Relaxed structures from a DFT study of interstitial H in amorphous Ga-Zn oxide (Ga:Zn = 5:1)

They can include metastable forms and reference structures, such as a clean host or a free molecule. Learned potentials proposed many of the starting structures, and made any amorphous part.

A periodic cell (Ga60HO102Zn12, charge -1), relaxed in r2SCAN:
175
Lattice="12.8299 0 0 0 12.8299 0 0 0 12.8299" pbc="T T T"
Ga 5.445 3.666 0.049
O 9.495 8.505 0.067
O 10.136 4.542 0.268
O 12.102 6.544 0.304
O 0.116 3.992 0.428
Ga 5.542 6.968 0.373
O 3.137 3.323 0.528
O 3.83 0.734 0.646
Ga 11.178 8.132 0.556
O 0.034 11.563 0.647
Ga 0.252 2.197 0.802
O 4.831 5.271 0.783
O 11.409 1.462 0.929
Ga 8.508 4.059 0.971
O 4.159 7.985 0.98
Ga 7.16 1.28 1.104
Ga 3.775 11.845 1.077
Ga 3.022 5.104 1.155
O 5.527 11.167 1.176
Ga 8.81 11.375 1.207
O 8.804 2.235 1.317
O 5.875 2.54 1.436
Ga 11.663 5.009 1.354
Ga 8.389 8.271 1.481
O 2.813 10.329 1.508
Ga 11.514 12.49 1.462
O 6.871 7.21 1.589
Zn 0.817 9.938 1.741
Ga 3.2 1.944 1.781
O 1.467 7.996 1.812
O 7.598 12.609 2.045
O 1.398 1.565 2.141
O 7.964 9.948 2.179
O 11.28 8.697 2.338
O 10.28 11.444 2.404
Zn 10.264 2.175 2.64
O 7.915 4.5 2.603
O 9.127 6.937 2.596
Zn 3.542 8.736 2.625
O 11.245 3.799 2.808
O 2.245 5.252 2.806
Ga 6.541 11.05 2.8
O 12.144 6.107 2.963
Ga 1.088 6.724 3.074
Zn 6.259 3.508 3.161
Ga 7.374 6.198 3.173
O 12.009 0.455 3.261
O 3.799 2.618 3.358
O 4.344 12.515 3.433
Ga 10.648 7.385 3.502
O 12.79 10.455 3.456
Ga 10.943 10.22 3.624
O 5.288 9.882 3.687
Ga 0.869 0.935 3.847
O 5.84 5.227 3.851
O 9.464 1.193 4.197
O 6.365 1.855 4.165
Zn 2.383 3.858 4.176
O 2.722 9.773 4.215
Ga 4.612 1.269 4.34
Ga 11.574 4.76 4.37
O 4.183 7.429 4.428
Ga 7.736 0.72 4.546
Ga 4.059 11.074 4.521
O 7.087 11.816 4.482
O 7.209 7.473 4.565
O 10.038 8.89 4.566
O 1.201 2.474 4.733
Ga 10.973 0.325 4.809
O 1.273 7.26 4.799
Ga 1.135 10.699 4.768
O 1.774 12.42 4.771
O 10.586 6.221 4.988
Ga 5.7 8.573 5.014
Ga 4.748 5.789 5.155
O 10.839 11.393 5.31
O 0.348 4.758 5.425
Ga 2.703 8.31 5.505
Ga 8.492 8.492 5.515
O 10.951 3.454 5.653
O 3.561 4.456 5.662
O 12.232 0.995 5.934
O 7.039 9.551 5.93
Ga 12.757 2.904 6.016
O 3.908 1.477 6.061
O 8.157 4.726 6.35
O 1.244 9.689 6.277
Ga 7.122 11.444 6.344
O 4.098 11.472 6.307
O 7.44 0.527 6.443
Ga 1.032 6.106 6.5
O 4.42 8.854 6.47
Zn 2.682 12.827 6.588
Ga 10.673 6.792 6.719
Ga 4.234 3.14 6.761
Ga 9.662 3.893 6.906
O 5.444 6.166 6.921
O 2.562 7.098 6.943
O 12.434 7.264 7.147
O 9.282 7.898 7.054
Ga 10.483 11.288 7.14
O 6.045 3.279 7.217
O 8.724 10.884 7.222
Ga 0.113 8.997 7.507
Ga 7.31 1.942 7.586
Ga 6.916 5.145 7.609
O 0.418 2.498 7.713
Ga 4.532 10.266 7.8
O 1.224 12.32 7.812
Ga 12.618 0.7 7.854
O 10.494 5.316 7.894
Ga 4.188 7.251 7.867
O 9.047 2.473 7.957
O 11.385 9.884 7.982
O 6.247 11 8.023
O 10.914 12.797 8.072
O 0.985 5.188 8.215
O 3.727 3.422 8.539
Ga 7.713 9.901 8.453
H 7.442 7.53 8.684
O 6.816 8.302 8.724
Ga 9.165 6.319 8.976
O 4.201 8.74 9.014
O 1.145 9.216 9.009
Ga 1.647 10.972 9.033
O 3.468 11.315 9.036
Ga 2.539 4.79 9.121
O 6.422 1.627 9.243
Zn 9.97 1.221 9.292
Zn 12.309 6.208 9.311
O 6.443 4.632 9.445
O 3.533 6.283 9.396
Zn 0.088 3.149 9.47
Ga 5.337 3.158 9.508
O 10.707 7.407 9.516
Ga 10.584 9.205 9.575
O 12.592 1.206 9.77
O 8.875 9.857 9.858
Zn 2.297 7.798 9.97
O 8.747 12.668 10.063
Zn 5.606 8.181 10.291
O 2.948 0.915 10.461
O 12.013 4.497 10.547
Ga 7.113 0.517 10.562
O 1.858 3.822 10.62
O 9.082 5.284 10.592
Ga 3.966 12.19 10.6
O 0.737 6.681 10.738
O 0.959 11.53 10.697
Ga 1.091 0.536 10.778
O 10.054 2.368 10.894
O 11.075 10.486 10.87
O 5.792 12.101 10.889
Ga 7.279 5.338 10.955
Ga 9.342 11.261 11.158
O 4.711 3.042 11.271
Ga 10.344 4.121 11.266
O 6.21 6.738 11.476
Ga 2.899 2.491 11.617
Ga 0.709 5.008 11.696
O 2.303 8.62 11.716
O 5.392 9.27 11.849
Ga 12.61 10.685 11.868
O 3.561 11.229 12.088
O 7.508 1.215 12.163
O 1.252 1.644 12.206
Ga 6.153 10.859 12.277
Zn 9.649 1.342 12.446
O 7.962 10.891 12.378
O 7.202 4.242 12.455
Ga 3.632 9.393 12.637
O 2.012 5.9 12.744
Ga 1.097 7.55 12.682
O 12.668 9.033 12.675
O 10.039 12.245 12.791

A periodic cell (Ga60HO102Zn12, charge -1), relaxed in HSE06:
175
Lattice="12.8299 0 0 0 12.8299 0 0 0 12.8299" pbc="T T T"
Ga 5.436 3.655 0.035
O 9.493 8.478 0.076
O 10.12 4.545 0.258
O 12.088 6.533 0.304
O 0.095 3.983 0.417
Ga 5.545 6.954 0.382
O 3.145 3.312 0.515
Ga 11.179 8.124 0.557
O 0.027 11.543 0.646
O 3.836 0.714 0.677
Ga 0.247 2.193 0.791
O 4.82 5.263 0.761
O 11.416 1.446 0.93
Ga 8.502 4.056 0.97
O 4.173 7.984 0.983
Ga 7.169 1.285 1.108
Ga 3.015 5.092 1.141
Ga 3.785 11.827 1.075
O 5.534 11.153 1.184
Ga 8.812 11.377 1.208
O 8.808 2.24 1.321
Ga 11.651 5.003 1.348
O 5.888 2.547 1.427
Ga 8.387 8.271 1.486
O 2.83 10.314 1.51
Ga 11.518 12.478 1.461
O 6.869 7.212 1.596
Zn 0.83 9.918 1.745
Ga 3.18 1.936 1.771
O 1.441 7.979 1.788
O 7.597 12.605 2.034
O 1.384 1.57 2.138
O 7.966 9.951 2.177
O 11.273 8.693 2.335
O 10.286 11.436 2.402
Zn 10.265 2.172 2.646
O 7.916 4.513 2.594
O 9.117 6.95 2.611
Zn 3.652 8.779 2.64
O 11.229 3.81 2.802
O 2.24 5.242 2.788
Ga 6.553 11.058 2.806
O 12.142 6.106 2.96
Ga 1.091 6.717 3.059
Zn 6.275 3.513 3.16
Ga 7.373 6.205 3.177
O 12.004 0.454 3.262
O 3.786 2.6 3.345
Ga 10.647 7.384 3.497
O 12.795 10.444 3.455
O 4.356 12.507 3.462
Ga 10.952 10.216 3.62
O 5.301 9.881 3.7
Ga 0.858 0.947 3.848
O 5.85 5.233 3.855
O 9.461 1.183 4.205
O 6.362 1.861 4.169
Zn 2.4 3.854 4.174
O 2.74 9.781 4.221
Ga 4.609 1.274 4.337
Ga 11.571 4.766 4.363
O 4.209 7.43 4.441
Ga 4.076 11.074 4.546
O 7.089 11.83 4.486
Ga 7.732 0.735 4.566
O 7.212 7.473 4.58
O 10.045 8.891 4.562
O 1.173 2.495 4.72
Ga 10.975 0.32 4.81
O 1.294 7.25 4.781
Ga 1.147 10.701 4.755
O 1.757 12.428 4.766
O 10.585 6.223 4.98
Ga 5.713 8.575 5.037
Ga 4.776 5.791 5.172
O 10.842 11.393 5.313
O 0.327 4.768 5.436
Ga 2.713 8.305 5.489
Ga 8.502 8.494 5.509
O 10.94 3.457 5.639
O 3.588 4.454 5.653
O 12.227 0.998 5.932
O 7.059 9.562 5.925
O 3.891 1.489 6.047
Ga 12.74 2.91 6.014
O 1.234 9.684 6.254
O 4.09 11.472 6.324
Ga 7.137 11.452 6.344
O 8.1 4.644 6.361
O 7.43 0.538 6.45
Ga 1.028 6.118 6.491
O 4.424 8.865 6.467
Zn 2.677 0 6.577
Ga 10.683 6.795 6.707
Ga 4.221 3.138 6.772
Ga 9.644 3.879 6.885
O 5.456 6.179 6.937
O 2.569 7.098 6.923
O 9.283 7.885 7.041
O 12.434 7.28 7.128
Ga 10.494 11.292 7.141
O 8.733 10.901 7.227
O 6 3.25 7.302
Ga 0.116 9.008 7.495
Ga 7.305 1.949 7.601
O 0.373 2.512 7.714
Ga 6.97 5.231 7.66
Ga 4.538 10.266 7.806
O 1.229 12.327 7.82
Ga 12.622 0.705 7.856
O 9.049 2.46 7.949
O 10.474 5.31 7.861
Ga 4.178 7.253 7.864
O 11.385 9.882 7.982
O 6.253 11.003 8.013
O 10.927 12.795 8.075
O 0.978 5.213 8.21
O 3.697 3.432 8.541
Ga 7.722 9.925 8.454
H 7.429 7.551 8.632
O 6.84 8.329 8.741
Ga 9.164 6.297 8.944
O 4.223 8.737 9.005
O 1.156 9.228 8.988
Ga 1.653 10.981 9.04
Ga 2.522 4.799 9.118
O 3.474 11.306 9.054
Zn 9.954 1.218 9.288
O 6.442 1.628 9.27
Zn 12.301 6.205 9.316
O 3.509 6.295 9.387
Zn 0.082 3.137 9.49
Ga 5.343 3.167 9.465
O 6.435 4.649 9.461
O 10.682 7.402 9.485
Ga 10.579 9.203 9.568
O 12.619 1.199 9.773
O 8.882 9.869 9.853
Zn 2.278 7.798 9.976
O 8.75 12.666 10.082
Zn 5.616 8.184 10.297
O 2.955 0.905 10.477
O 11.996 4.502 10.544
Ga 7.117 0.515 10.578
O 1.839 3.83 10.615
O 9.067 5.297 10.579
Ga 3.974 12.183 10.613
O 0.72 6.681 10.744
O 0.954 11.525 10.702
Ga 1.104 0.527 10.789
O 10.059 2.376 10.895
O 11.074 10.471 10.87
O 5.796 12.102 10.91
Ga 7.269 5.335 10.967
O 4.707 3.054 11.246
Ga 9.348 11.257 11.165
Ga 10.326 4.131 11.259
O 6.223 6.745 11.491
Ga 2.898 2.507 11.593
Ga 0.687 5.012 11.697
O 2.308 8.603 11.726
O 5.386 9.28 11.846
Ga 12.606 10.673 11.868
O 3.558 11.221 12.094
O 7.521 1.206 12.175
O 1.262 1.646 12.205
Ga 6.163 10.852 12.288
Zn 9.656 1.341 12.446
O 7.969 10.882 12.382
O 7.196 4.239 12.457
Ga 3.633 9.383 12.64
O 1.995 5.886 12.742
Ga 1.095 7.544 12.69
O 12.659 9.018 12.659
O 10.04 12.236 12.793

A periodic cell (Ga60HO102Zn12, charge -1), relaxed in r2SCAN:
175
Lattice="12.8299 0 0 0 12.8299 0 0 0 12.8299" pbc="T T T"
O 9.565 8.562 0.046
O 10.035 12.365 0.016
Ga 1.207 7.598 0.068
Ga 5.52 3.645 0.152
O 10.119 4.675 0.181
O 12.194 6.649 0.283
O 0.139 4.032 0.416
Ga 5.541 6.873 0.369
Ga 11.252 8.237 0.544
O 3.045 3.235 0.637
O 3.773 0.63 0.675
O 0.063 11.681 0.704
Ga 0.268 2.231 0.782
O 4.77 5.219 0.812
O 11.419 1.535 0.947
O 4.25 8.063 0.874
Ga 8.611 4.076 1.042
Ga 3.766 11.714 1.022
Ga 7.18 1.274 1.111
O 5.533 11.061 1.131
Ga 2.95 5.015 1.163
Ga 8.824 11.395 1.24
O 8.828 2.233 1.332
Ga 11.67 5.071 1.285
Ga 8.411 8.271 1.415
O 5.871 2.495 1.534
O 6.899 7.175 1.544
Ga 11.49 12.568 1.464
O 2.735 10.387 1.657
Ga 3.172 1.821 1.843
Zn 0.824 10.041 1.812
O 1.561 7.959 1.936
O 7.974 9.934 2.138
O 7.564 12.593 2.055
O 1.339 1.61 2.201
O 11.334 8.774 2.338
O 10.298 11.486 2.432
O 9.169 6.942 2.506
Zn 3.517 8.755 2.552
Zn 10.278 2.155 2.696
O 11.128 3.871 2.715
O 8.016 4.479 2.691
O 2.203 5.152 2.834
Ga 6.529 11.012 2.798
O 12.121 6.137 2.938
Ga 7.398 6.186 3.122
Ga 1.09 6.646 3.138
Zn 6.381 3.446 3.231
O 11.95 0.557 3.337
Ga 10.642 7.46 3.446
O 3.694 2.443 3.456
O 12.804 10.514 3.521
O 4.509 12.414 3.535
O 5.815 5.184 3.726
O 5.349 9.787 3.684
Ga 10.963 10.268 3.664
Ga 0.819 1.022 3.926
O 9.433 1.142 4.233
O 6.391 1.813 4.247
Zn 2.303 3.718 4.189
Ga 11.349 4.804 4.303
O 4.145 7.399 4.319
O 2.745 9.775 4.261
Ga 4.647 1.184 4.415
O 10.012 8.933 4.544
O 7.192 11.683 4.509
Ga 7.727 0.621 4.61
O 7.274 7.376 4.559
Ga 4.167 10.956 4.587
Ga 1.2 10.743 4.798
O 1.755 12.504 4.818
Ga 10.939 0.318 4.873
O 0.94 2.578 4.874
O 10.472 6.323 4.936
O 1.319 7.127 4.861
Ga 4.633 5.713 4.973
Ga 5.717 8.44 4.998
O 10.907 11.401 5.389
O 10.534 3.571 5.507
Ga 2.708 8.27 5.527
O 3.486 4.384 5.613
O 12.807 4.834 5.57
Ga 8.541 8.399 5.555
O 7.042 9.382 5.987
O 12.174 1.039 6.057
O 3.95 1.454 6.135
Ga 12.317 3.009 6.069
O 1.27 9.657 6.267
O 4.405 8.832 6.385
Ga 7.176 11.295 6.38
O 4.205 11.442 6.36
O 7.397 0.412 6.496
Ga 1.102 5.972 6.545
Zn 2.76 12.77 6.606
O 5.333 6.098 6.665
Ga 10.89 6.756 6.653
Ga 4.265 3.155 6.758
O 6.118 3.351 7.026
O 2.56 7.074 7.015
O 9.457 7.822 7.062
O 12.587 7.228 7.237
O 8.798 10.692 7.162
Ga 10.514 11.22 7.21
Ga 9.863 3.926 7.3
O 8.346 5.276 7.55
Ga 7.189 1.893 7.564
Ga 0.215 8.97 7.555
Ga 12.547 0.572 7.833
O 11.55 2.909 7.791
Ga 4.633 10.154 7.804
O 1.231 12.249 7.754
O 8.876 2.466 7.927
Ga 6.555 5.116 7.851
Ga 4.255 7.101 7.862
O 1.211 4.661 8
O 10.747 5.495 8.008
O 11.513 9.893 8.054
O 6.374 10.798 8.085
O 10.917 12.689 8.251
Ga 7.861 9.706 8.497
O 3.854 3.351 8.577
H 5.994 6.317 8.845
Ga 9.07 6.677 8.751
O 4.553 8.606 8.931
O 7.654 7.967 9.029
O 1.258 9.206 9.044
Ga 1.704 10.967 9.031
Zn 12.775 3.476 9.132
O 3.536 11.226 9.052
O 6.268 1.426 9.174
Zn 9.903 1.373 9.195
Ga 2.613 4.676 9.179
O 0.335 1.528 9.295
O 3.51 6.222 9.389
Zn 12.043 6.3 9.423
O 6.59 4.17 9.624
O 10.596 7.571 9.631
Ga 5.285 2.925 9.704
Ga 10.682 9.351 9.69
O 9.037 10.149 9.831
Zn 2.257 7.665 9.939
O 8.808 0.008 10.148
Zn 5.996 7.956 10.116
O 8.993 5.471 10.39
O 3.094 0.899 10.508
O 0.779 6.503 10.464
Ga 7.113 0.515 10.58
Ga 1.217 0.659 10.602
O 11.977 4.545 10.584
O 0.955 11.659 10.629
Ga 4.029 12.123 10.609
O 1.97 3.817 10.718
O 10.031 2.492 10.851
Ga 7.276 5.206 10.979
O 11.176 10.581 11.008
O 5.831 12.077 10.957
Ga 10.243 4.282 11.15
Ga 9.429 11.411 11.196
O 4.722 2.944 11.452
O 6.183 6.579 11.493
Ga 0.738 5.009 11.637
O 5.564 9.225 11.602
Ga 2.901 2.457 11.729
O 2.323 8.504 11.68
Ga 12.742 10.799 11.934
O 3.548 11.082 12.046
O 7.441 1.328 12.153
O 1.207 1.606 12.156
Ga 3.826 9.24 12.319
Ga 6.253 10.774 12.262
Zn 9.642 1.455 12.406
O 8.042 10.943 12.385
O 7.259 4.25 12.578
O 2.013 5.914 12.742
O 12.816 9.138 12.777

A periodic cell (Ga60HO102Zn12, charge -1), relaxed in HSE06:
175
Lattice="12.8299 0 0 0 12.8299 0 0 0 12.8299" pbc="T T T"
O 10.028 12.358 0.015
Ga 5.516 3.644 0.149
Ga 1.203 7.592 0.073
O 9.566 8.545 0.064
O 10.115 4.675 0.181
O 12.191 6.651 0.293
O 0.125 4.026 0.408
Ga 5.543 6.866 0.38
O 3.044 3.227 0.631
Ga 11.254 8.235 0.555
O 3.765 0.616 0.688
O 0.044 11.679 0.69
Ga 0.258 2.227 0.773
O 4.759 5.216 0.805
O 11.417 1.525 0.949
O 4.268 8.078 0.866
Ga 8.604 4.079 1.033
Ga 3.767 11.703 1.02
Ga 7.185 1.28 1.112
O 5.533 11.061 1.133
Ga 2.942 5.003 1.159
Ga 8.818 11.396 1.239
O 8.827 2.242 1.33
Ga 11.669 5.069 1.285
Ga 8.408 8.273 1.427
O 5.883 2.504 1.528
O 6.903 7.17 1.548
Ga 11.48 12.562 1.459
O 2.72 10.41 1.678
Ga 3.152 1.812 1.835
Zn 0.813 10.054 1.803
O 1.567 7.948 1.934
O 7.56 12.592 2.041
O 7.967 9.938 2.135
O 1.324 1.606 2.191
O 11.334 8.771 2.343
O 10.297 11.478 2.425
O 9.161 6.957 2.528
Zn 3.5 8.769 2.533
Zn 10.277 2.164 2.697
O 11.129 3.882 2.719
O 8.016 4.49 2.678
O 2.197 5.14 2.825
Ga 6.53 11.02 2.802
O 12.126 6.139 2.935
Ga 7.398 6.189 3.13
Ga 1.095 6.637 3.137
Zn 6.394 3.45 3.23
O 11.945 0.554 3.337
O 3.683 2.422 3.446
Ga 10.645 7.462 3.45
O 12.8 10.51 3.523
O 4.515 12.41 3.556
O 5.832 5.183 3.745
O 5.357 9.796 3.692
Ga 10.963 10.27 3.664
Ga 0.813 1.018 3.918
O 9.433 1.145 4.241
Zn 2.314 3.71 4.194
O 6.39 1.817 4.251
Ga 11.365 4.812 4.304
O 4.163 7.391 4.335
O 2.755 9.769 4.267
Ga 4.649 1.186 4.412
O 10.013 8.935 4.542
O 7.192 11.703 4.51
Ga 7.727 0.636 4.626
O 7.271 7.375 4.569
Ga 4.172 10.951 4.596
Ga 1.207 10.734 4.786
O 1.741 12.498 4.811
Ga 10.941 0.321 4.872
O 0.935 2.571 4.864
O 10.501 6.332 4.939
O 1.34 7.116 4.855
Ga 4.653 5.713 4.99
Ga 5.722 8.449 4.997
O 10.896 11.408 5.386
O 10.546 3.584 5.509
Ga 2.723 8.262 5.521
Ga 8.543 8.399 5.547
O 3.514 4.37 5.605
O 12.826 4.828 5.561
O 7.056 9.395 5.971
O 12.17 1.042 6.059
O 3.952 1.458 6.13
Ga 12.322 3.01 6.061
O 1.26 9.652 6.251
O 4.415 8.834 6.38
Ga 7.19 11.299 6.374
O 4.187 11.432 6.367
O 7.401 0.419 6.503
Ga 1.098 5.982 6.544
Zn 2.755 12.77 6.593
O 5.329 6.083 6.691
Ga 10.889 6.761 6.659
Ga 4.276 3.149 6.762
O 6.123 3.344 7.044
O 2.566 7.074 7.007
O 9.449 7.815 7.051
O 12.586 7.237 7.223
O 8.802 10.701 7.165
Ga 10.517 11.221 7.205
Ga 9.877 3.925 7.298
Ga 0.216 8.976 7.544
Ga 7.2 1.895 7.577
O 8.35 5.273 7.562
Ga 12.549 0.571 7.83
O 11.565 2.917 7.779
Ga 4.637 10.154 7.801
O 1.232 12.252 7.761
O 8.886 2.469 7.927
Ga 6.561 5.113 7.861
Ga 4.251 7.104 7.866
O 1.217 4.671 8.001
O 10.748 5.496 8
O 11.509 9.891 8.046
O 6.378 10.797 8.067
O 10.921 12.688 8.242
Ga 7.862 9.714 8.488
O 3.862 3.355 8.578
Ga 9.059 6.681 8.746
H 6.008 6.317 8.863
O 4.567 8.606 8.918
O 7.658 7.979 9.022
O 1.257 9.215 9.029
Ga 1.707 10.972 9.033
Zn 12.784 3.474 9.127
O 3.536 11.218 9.065
O 6.283 1.437 9.187
Zn 9.9 1.366 9.2
Ga 2.618 4.677 9.173
O 0.334 1.52 9.295
O 3.497 6.229 9.384
Zn 12.019 6.298 9.441
O 6.584 4.177 9.634
O 10.582 7.578 9.614
Ga 5.289 2.928 9.707
Ga 10.673 9.355 9.676
O 9.034 10.154 9.824
Zn 2.23 7.66 9.942
Zn 6.007 7.96 10.118
O 8.805 0.006 10.162
O 8.992 5.469 10.393
O 3.087 0.89 10.521
O 0.759 6.504 10.478
Ga 7.112 0.513 10.59
Ga 1.213 0.656 10.603
O 11.971 4.539 10.581
O 0.949 11.658 10.63
Ga 4.026 12.117 10.617
O 1.971 3.823 10.712
O 10.033 2.492 10.856
Ga 7.274 5.216 10.981
O 11.169 10.571 11.003
O 5.825 12.086 10.968
Ga 10.241 4.279 11.152
Ga 9.423 11.403 11.197
O 4.717 2.945 11.45
O 6.188 6.586 11.506
Ga 0.733 5.005 11.634
O 5.567 9.24 11.589
Ga 2.895 2.461 11.722
O 2.328 8.487 11.689
Ga 12.73 10.793 11.927
O 3.553 11.068 12.05
O 1.201 1.613 12.147
O 7.442 1.324 12.158
Ga 3.837 9.227 12.295
Ga 6.251 10.779 12.266
Zn 9.638 1.451 12.406
O 8.04 10.936 12.385
O 7.252 4.254 12.574
O 1.997 5.904 12.749
O 12.815 9.137 12.779

A periodic cell (Ga60HO102Zn12, charge -1), relaxed in r2SCAN:
175
Lattice="12.8299 0 0 0 12.8299 0 0 0 12.8299" pbc="T T T"
O 10.03 12.288 0.003
O 9.494 8.548 0.057
O 10.101 4.618 0.199
Ga 5.557 7.045 0.243
O 12.088 6.584 0.31
O 0.074 4.002 0.4
O 3.094 3.344 0.539
Ga 11.168 8.172 0.573
O 3.798 0.731 0.666
O 4.848 5.314 0.661
O 0.06 11.601 0.704
Ga 0.232 2.212 0.801
O 11.395 1.476 0.942
Ga 8.481 4.102 0.901
O 4.13 7.954 0.949
Ga 7.152 1.295 1.092
Ga 3.065 5.135 1.134
Ga 3.778 11.842 1.117
O 5.536 11.186 1.211
Ga 8.795 11.405 1.243
O 8.789 2.279 1.265
Ga 11.63 5.032 1.319
O 5.879 2.583 1.394
O 6.84 7.244 1.539
Ga 8.37 8.291 1.455
O 2.805 10.322 1.508
Ga 11.5 12.499 1.487
Ga 3.175 1.964 1.778
O 1.468 7.995 1.844
Zn 0.813 9.948 1.791
O 7.593 12.653 2.088
O 1.371 1.61 2.158
O 7.962 9.955 2.193
O 11.225 8.707 2.368
O 10.271 11.433 2.427
O 7.867 4.521 2.534
Zn 10.219 2.175 2.613
O 9.096 6.939 2.557
Zn 3.515 8.694 2.606
O 11.193 3.809 2.765
O 2.276 5.247 2.794
Ga 6.535 11.031 2.829
O 12.136 6.098 2.954
Ga 7.33 6.21 3.124
Ga 1.087 6.694 3.074
Zn 6.251 3.486 3.15
O 11.989 0.444 3.275
O 3.799 2.598 3.36
O 4.34 12.474 3.431
Ga 10.603 7.371 3.487
O 12.745 10.428 3.502
O 5.29 9.852 3.697
Ga 10.892 10.206 3.678
O 5.813 5.206 3.836
Ga 0.838 0.947 3.852
O 6.359 1.811 4.137
Zn 2.368 3.827 4.144
O 9.447 1.196 4.167
O 2.701 9.761 4.188
Ga 4.603 1.233 4.328
Ga 11.546 4.727 4.335
O 4.169 7.418 4.399
Ga 7.73 0.663 4.517
Ga 4.056 11.034 4.526
O 7.11 11.746 4.514
O 7.218 7.425 4.578
O 1.161 2.486 4.748
O 10.032 8.83 4.65
Ga 10.937 0.319 4.815
O 1.294 7.22 4.801
Ga 1.132 10.7 4.767
O 1.741 12.428 4.76
O 10.52 6.165 4.935
Ga 5.706 8.54 5.009
Ga 4.689 5.771 5.116
O 10.724 11.396 5.33
O 0.279 4.759 5.439
Ga 2.705 8.319 5.503
Ga 8.49 8.403 5.624
O 10.898 3.455 5.663
O 3.505 4.444 5.656
O 12.203 0.985 5.937
O 3.873 1.449 6.036
Ga 12.71 2.902 6.034
O 7.035 9.458 5.993
O 1.257 9.679 6.268
O 4.009 11.449 6.299
O 7.521 0.485 6.425
O 4.405 8.86 6.432
Ga 7.191 11.371 6.395
O 8.175 4.851 6.508
Ga 1.069 6.086 6.471
Ga 10.768 6.739 6.625
Zn 2.636 12.814 6.577
Ga 4.202 3.109 6.728
Ga 9.635 3.901 6.943
O 5.368 6.139 6.894
O 2.555 7.118 6.952
O 6.036 3.223 7.073
O 12.47 7.257 7.131
O 9.351 7.748 7.144
Ga 10.403 11.275 7.178
O 8.688 10.753 7.361
Ga 0.137 8.996 7.507
Ga 7.286 1.892 7.553
Ga 6.746 5.046 7.581
O 0.338 2.493 7.738
Ga 4.546 10.272 7.772
O 1.203 12.313 7.833
Ga 12.579 0.678 7.863
O 10.542 5.342 7.9
Ga 4.163 7.231 7.89
O 9.003 2.479 7.963
O 11.436 9.923 7.98
O 6.204 11.092 7.986
O 10.867 12.802 8.074
O 1.005 5.167 8.181
O 3.73 3.387 8.519
H 7.295 7.512 8.573
Ga 7.544 9.837 8.715
O 7.557 6.575 8.756
Ga 9.423 6.497 8.945
O 4.39 8.712 8.985
O 1.177 9.191 9.009
Ga 1.651 10.958 9.045
Ga 2.536 4.752 9.113
O 3.47 11.269 9.054
O 6.374 1.551 9.194
Zn 9.941 1.243 9.29
Zn 12.396 6.209 9.274
O 6.431 4.462 9.398
O 3.503 6.26 9.398
Ga 5.288 3.047 9.538
Zn 0.04 3.11 9.514
O 10.837 7.515 9.584
Ga 10.682 9.33 9.614
O 12.581 1.169 9.791
O 8.989 9.934 9.934
Zn 2.316 7.762 10.012
O 8.769 12.709 10.115
Zn 5.984 8.477 10.185
O 9.084 5.356 10.42
O 2.965 0.911 10.475
O 12.005 4.526 10.522
Ga 7.105 0.498 10.557
O 1.848 3.807 10.62
Ga 3.971 12.17 10.599
O 0.748 6.676 10.743
O 1.039 11.523 10.735
Ga 1.109 0.531 10.778
Ga 7.253 5.414 10.781
O 10.04 2.427 10.874
O 11.171 10.588 10.916
O 5.8 12.072 10.884
Ga 10.306 4.194 11.2
Ga 9.381 11.299 11.214
O 4.695 3.012 11.289
O 6.256 6.833 11.353
Ga 2.888 2.483 11.653
Ga 0.711 5.01 11.693
O 2.275 8.645 11.719
O 5.431 9.24 11.9
Ga 12.687 10.718 11.928
O 7.459 1.259 12.142
O 3.62 11.222 12.111
O 1.24 1.64 12.213
O 7.232 4.311 12.331
Ga 6.145 10.865 12.31
Zn 9.644 1.38 12.421
O 7.956 10.948 12.413
Ga 3.635 9.386 12.629
Ga 1.091 7.565 12.715
O 12.684 9.067 12.744
Ga 5.513 3.711 12.821
O 1.986 5.911 12.765
